Relaxed structures: C2/c Nb2O5(100) on Pnma YScO3(110)

2 cells of Nb2O5(100) on 1 of YScO3(110), with [001] along [001]; the film is strained by +0.1% and −2.3% in the plane and +0.9% along its normal. The learned potential PET-MAD placed the film on the substrate, for up to three pairs of terminations. DFT then relaxed up to 6 Å on each side of the interface, with the rest of the substrate held and the rest of the film rigid, and the same atoms of each slab alone.

The strained slab of C2/c Nb2O5(100) alone (24 Nb and 60 O atoms), relaxed in r2SCAN+rVV10:
84
Lattice="5.4169 0 0 0 9.7409 0 0 0 30.72" pbc="T T F"
O 1.755 4.904 6.543
O 4.46 5.149 6.55
O 4.548 0.391 6.581
O 1.843 9.659 6.583
O 2.116 2.436 7.118
O 4.835 7.618 7.123
Nb 0.619 1.242 7.365
Nb 3.333 3.918 7.365
Nb 0.62 6.111 7.363
Nb 3.329 8.784 7.371
O 4.836 2.76 7.585
O 2.129 7.286 7.585
O 0.565 0.654 9.166
O 3.128 4.507 9.156
O 0.422 5.521 9.155
O 3.276 9.377 9.17
O 3.982 2.275 10.498
O 1.266 2.881 10.523
O 3.975 7.145 10.521
O 1.274 7.752 10.499
Nb 0.042 1.306 10.887
Nb 2.749 3.843 10.895
Nb 0.039 6.178 10.896
Nb 2.752 8.715 10.887
O 1.884 0.511 11.719
O 4.581 4.642 11.717
O 1.875 5.387 11.715
O 4.59 9.518 11.722
O 0.168 2.212 12.819
O 2.88 2.946 12.819
O 0.168 7.082 12.819
O 2.88 7.816 12.819
Nb 2.013 1.402 13.643
Nb 2.013 6.272 13.643
Nb 4.713 3.735 13.65
Nb 4.713 8.606 13.65
O 3.48 0.441 14.034
O 0.764 4.723 14.024
O 3.48 5.312 14.034
O 0.764 9.594 14.024
O 1.575 2.082 15.379
O 4.269 3.071 15.381
O 1.575 6.952 15.379
O 4.269 7.942 15.381
O 5.063 0.438 16.733
O 2.351 4.714 16.721
O 5.063 5.309 16.733
O 2.351 9.585 16.721
Nb 1.117 1.419 17.107
Nb 3.816 3.755 17.111
Nb 1.117 6.29 17.107
Nb 3.816 8.625 17.111
O 2.953 2.213 17.938
O 0.25 2.948 17.937
O 2.953 7.084 17.938
O 0.25 7.819 17.937
O 1.26 0.511 19.038
O 3.965 4.647 19.037
O 1.26 5.381 19.038
O 3.965 9.518 19.037
Nb 3.103 1.317 19.859
Nb 0.397 3.841 19.852
Nb 3.103 6.188 19.859
Nb 0.397 8.711 19.852
O 4.576 2.273 20.252
O 1.869 2.886 20.257
O 4.576 7.143 20.252
O 1.869 7.756 20.257
O 2.651 0.665 21.6
O 5.353 4.495 21.591
O 2.651 5.535 21.6
O 5.353 9.366 21.591
Nb 2.555 1.228 23.395
O 0.977 2.415 23.429
O 3.677 2.78 23.425
Nb 5.255 3.92 23.382
Nb 2.555 6.099 23.395
O 0.977 7.285 23.429
O 3.677 7.65 23.425
Nb 5.255 8.79 23.382
O 4.025 0.331 24.208
O 1.307 4.866 24.206
O 4.025 5.201 24.208
O 1.307 9.737 24.206

The interface (24 Nb, 108 O, 16 Sc and 16 Y atoms), relaxed in r2SCAN+rVV10:
164
Lattice="5.4169 0 0 0 9.7409 0 0 0 50.4" pbc="T T F"
O 0.704 5.636 6.65
Y 2.659 5.24 7.216
O 3.444 7.277 7.182
O 3.901 3.228 7.36
Sc 5.254 6.801 7.899
Sc 2.573 2.067 8.179
O 1.339 0.5 8.399
O 1.793 3.787 8.869
Y 2.679 8.495 8.881
O 4.268 5.472 9.133
O 1.553 6.61 9.234
Y 5.088 3.46 9.294
O 4.783 8.318 9.395
O 3.813 1.438 9.602
Sc 0.12 0.326 10.158
Sc 2.597 5.182 10.332
O 1.699 8.982 10.893
O 0.749 2.133 11.049
Y 0.076 7.031 11.127
O 3.719 3.709 11.338
O 1.009 5.007 11.569
Y 2.847 1.656 11.71
O 3.377 6.596 11.676
O 4.395 9.485 11.959
Sc 0 3.511 12.568
Sc 2.708 8.382 12.568
O 1.025 7.305 13.148
Y 2.606 5.322 13.43
O 2.006 0.429 13.461
O 4.392 2.051 13.678
O 1.683 3.296 13.772
Y 5.314 0.025 14.019
O 4.715 4.917 13.989
O 3.734 7.782 14.301
Sc 2.708 1.835 14.882
Sc 0 6.705 14.882
O 1.683 5.629 15.462
Y 0.102 3.646 15.744
O 0.702 8.494 15.775
O 3.734 0.374 15.991
O 1.025 1.619 16.086
O 3.41 3.241 16.302
Y 2.811 8.089 16.333
O 4.392 6.106 16.615
Sc 0 0.159 17.196
Sc 2.708 5.029 17.196
O 1.025 3.952 17.776
Y 2.606 1.969 18.058
O 2.006 6.817 18.089
O 4.392 8.439 18.305
O 1.683 9.684 18.4
O 4.715 1.565 18.616
Y 5.314 6.413 18.647
O 3.734 4.43 18.929
Sc 0 3.353 19.51
Sc 2.708 8.223 19.51
O 1.688 2.262 20.108
Y 0.115 0.357 20.41
O 0.706 5.15 20.374
O 3.753 6.739 20.544
O 1.027 8.047 20.753
Y 2.808 4.726 20.974
O 3.408 9.612 20.977
O 4.451 2.716 21.233
Sc 5.39 6.519 21.717
Sc 2.791 1.667 21.879
O 1.055 0.648 22.548
O 2.043 3.424 22.677
Y 2.473 8.341 22.721
O 4.385 5.023 22.867
O 1.711 6.263 22.888
O 4.608 8.019 23.172
Y 0.001 3.059 23.326
O 3.872 1.32 23.595
Sc 5.244 9.73 24.093
Sc 2.721 4.664 24.194
Y 0.163 6.578 24.64
O 1.377 8.548 24.726
O 0.885 4.583 24.937
O 3.559 6.088 25.259
O 0.027 2.417 25.714
O 2.846 3.133 25.836
O 4.786 0.041 26.159
Nb 3.759 1.604 26.656
O 0.064 7.192 26.693
O 2.075 0.776 26.849
Nb 0.995 3.676 26.838
O 2.844 7.959 26.802
Nb 1.222 8.724 26.861
Nb 3.679 6.204 27.213
O 4.885 4.64 27.312
O 2.105 5.263 27.325
O 4.179 1.982 28.43
O 1.406 3.089 28.645
O 1.118 8.389 28.763
O 3.895 7.099 28.918
O 3.268 4.78 30.04
O 0.565 5.439 30
O 3.261 9.736 30.034
O 0.561 0.656 30.168
Nb 4.461 1.549 30.378
Nb 1.756 3.853 30.372
Nb 4.514 6.388 30.513
Nb 1.788 8.751 30.466
O 2.64 2.339 31.241
O 5.314 3.099 31.224
O 2.633 7.205 31.287
O 5.37 7.952 31.286
O 4.339 0.64 32.361
O 1.634 4.777 32.361
O 4.339 5.511 32.361
O 1.634 9.647 32.361
Nb 2.506 1.43 33.193
Nb 5.207 3.967 33.185
Nb 2.506 6.3 33.193
Nb 5.207 8.837 33.185
O 1.038 2.417 33.567
O 3.739 3.006 33.577
O 1.038 7.288 33.567
O 3.739 7.877 33.577
O 2.95 0.766 34.923
O 0.228 4.647 34.921
O 2.95 5.636 34.923
O 0.228 9.517 34.921
O 4.868 2.409 36.264
O 2.156 3.003 36.275
O 4.868 7.279 36.264
O 2.156 7.874 36.275
Nb 0.685 3.984 36.649
Nb 0.685 8.855 36.649
Nb 3.403 1.449 36.654
Nb 3.403 6.32 36.654
O 1.553 0.642 37.479
O 4.266 4.778 37.48
O 1.553 5.513 37.479
O 4.266 9.649 37.48
O 3.255 2.342 38.579
O 0.542 3.075 38.58
O 3.255 7.212 38.579
O 0.542 7.946 38.58
Nb 1.405 1.535 39.394
Nb 4.116 3.882 39.401
Nb 1.405 6.406 39.394
Nb 4.116 8.752 39.401
O 5.35 0.58 39.8
O 2.643 4.838 39.794
O 5.35 5.451 39.8
O 2.643 9.708 39.794
O 1.866 2.19 41.133
O 4.568 3.23 41.142
O 1.866 7.06 41.133
O 4.568 8.1 41.142
Nb 1.964 1.614 42.924
Nb 4.665 3.793 42.937
Nb 1.964 6.484 42.924
Nb 4.665 8.664 42.937
O 0.825 0.109 42.971
O 3.542 0.474 42.967
O 0.825 4.979 42.971
O 3.542 5.345 42.967
O 0.496 2.561 43.748
O 0.496 7.431 43.748
O 3.194 2.895 43.75
O 3.194 7.766 43.75
